Relaxed structures: In0.625Ga0.375As/Al0.5625Ga0.4375As0.875Sb0.125 on In0.125Al0.875As(001)

Each layer is strained to the substrate's lattice, and an alloy is one quasirandom cell.

Bulk Al0.5625Ga0.4375As0.875Sb0.125, strained in its (001) plane (9 Al, 14 As, 7 Ga and 2 Sb atoms), relaxed in r2SCAN+rVV10:
32
Lattice="8.0865 0 0 0 8.0865 0 0 0 11.4463" pbc="T T T"
Al 3.947 4.043 0.629
Ga 4.04 0.002 0.708
Al 0.109 3.934 0.715
Al 0 0.097 0.8
As 2.039 0.016 2.172
As 6.045 0.022 2.173
As 2.05 4.029 2.186
Sb 6.049 4.031 2.171
Al 2.041 2.012 3.605
Al 2.024 6.077 3.582
Al 6.048 1.927 3.695
Ga 6.065 6.155 3.654
As 0.019 2.008 5.038
As 4.024 2.012 5.041
As 0.016 6.081 5.033
As 4.029 6.082 5.033
Ga 4.028 0.013 6.439
Al 4.043 4.036 6.424
Al 8.086 4.046 6.442
Ga 0.012 8.084 6.461
As 2.036 0.017 7.841
As 6.047 0.012 7.844
As 2.037 4.028 7.839
As 6.049 4.027 7.84
Ga 2.099 6.084 9.195
Ga 5.978 6.063 9.222
Al 2.027 2.007 9.27
Ga 6.058 2.019 9.291
As 0.018 1.993 10.694
As 4.027 2.005 10.701
Sb 0.011 6.081 10.708
As 4.022 6.081 10.695

A superlattice of the two layers (15 Al, 45 As, 16 Ga, 17 In and 3 Sb atoms), relaxed in r2SCAN:
96
Lattice="8.0865 0 0 0 8.0865 0 0 0 35.5663" pbc="T T T"
In 0.013 4.045 0.717
Ga 4.035 4.057 0.698
In 0.044 8.085 0.771
In 4 8.066 0.8
As 5.957 4.05 2.18
As 2.135 4.053 2.228
As 6.075 8.083 2.33
As 2.012 8.083 2.436
In 2.067 2.089 3.941
In 6.026 2.071 3.859
In 6.03 6.019 3.868
In 2.062 6.003 3.953
As 8.054 2.138 5.461
As 8.053 5.952 5.473
As 4.085 2.027 5.58
As 4.085 6.063 5.584
In 8.035 0.005 6.95
Ga 4.091 0.002 6.967
Ga 4.082 4.044 6.961
Ga 8.033 4.042 6.956
As 2.015 4.044 8.249
As 2.124 0.003 8.358
As 6.053 4.044 8.433
As 5.958 0.003 8.546
In 2.06 2.063 9.903
Ga 6.019 2.064 9.899
In 2.058 6.027 9.901
Ga 6.02 6.026 9.898
As 7.982 2.033 11.319
As 7.982 6.059 11.32
As 4.142 2.139 11.456
As 4.142 5.95 11.453
In 4.103 0 12.929
In 8.018 0.004 12.916
In 8.055 4.045 12.944
Ga 4.097 4.046 12.976
As 2.013 0.004 14.436
As 2.12 4.045 14.411
As 5.985 4.046 14.51
As 6.066 0.001 14.6
In 2.045 2.014 16.045
In 2.043 6.078 16.041
In 6.048 2.05 16.162
In 6.051 6.041 16.164
As 0.046 2.017 17.711
As 0.05 6.073 17.708
As 4.001 6.086 17.744
As 4.002 2.008 17.752
Al 0.122 4.049 19.056
Al 3.925 4.051 19.08
Al 0.021 8.084 19.109
Ga 4.031 -0.001 19.167
Sb 6.074 4.044 20.535
As 6.086 8.085 20.535
As 2.015 4.049 20.586
As 2.006 8.084 20.562
Al 6.078 1.922 22.032
Al 2.01 2.011 21.964
Al 2.019 6.079 21.98
Ga 6.07 6.151 22.032
As 0.015 2.007 23.408
As 4.03 2.01 23.356
As 0.012 6.079 23.412
As 4.034 6.081 23.4
Ga 4.033 0.023 24.776
Al 4.046 4.023 24.763
Al 8.085 4.043 24.8
Ga 0.012 8.085 24.816
As 2.042 0.021 26.176
As 6.047 0.016 26.181
As 2.04 4.024 26.178
As 6.048 4.021 26.18
Ga 2.097 6.085 27.522
Ga 5.981 6.064 27.546
Al 2.027 2.004 27.6
Ga 6.061 2.016 27.623
As 0.019 1.979 29.02
As 4.029 2.001 29.012
Sb 0.009 6.085 29.038
As 4.025 6.082 29.006
Al 3.954 4.041 30.366
Ga 4.042 0 30.455
Al 0.111 3.925 30.466
Al 0 0.097 30.588
As 2.065 0.017 31.928
As 6.021 0.025 31.94
As 2.062 4.021 31.907
Sb 6.045 4.019 31.907
Al 2.072 2.026 33.34
Al 2.044 6.056 33.298
Ga 6.046 6.137 33.389
Al 6.016 1.936 33.454
As 0.031 1.995 34.688
As 0.03 6.091 34.684
As 4.011 2.077 34.834
As 4.016 6.006 34.774
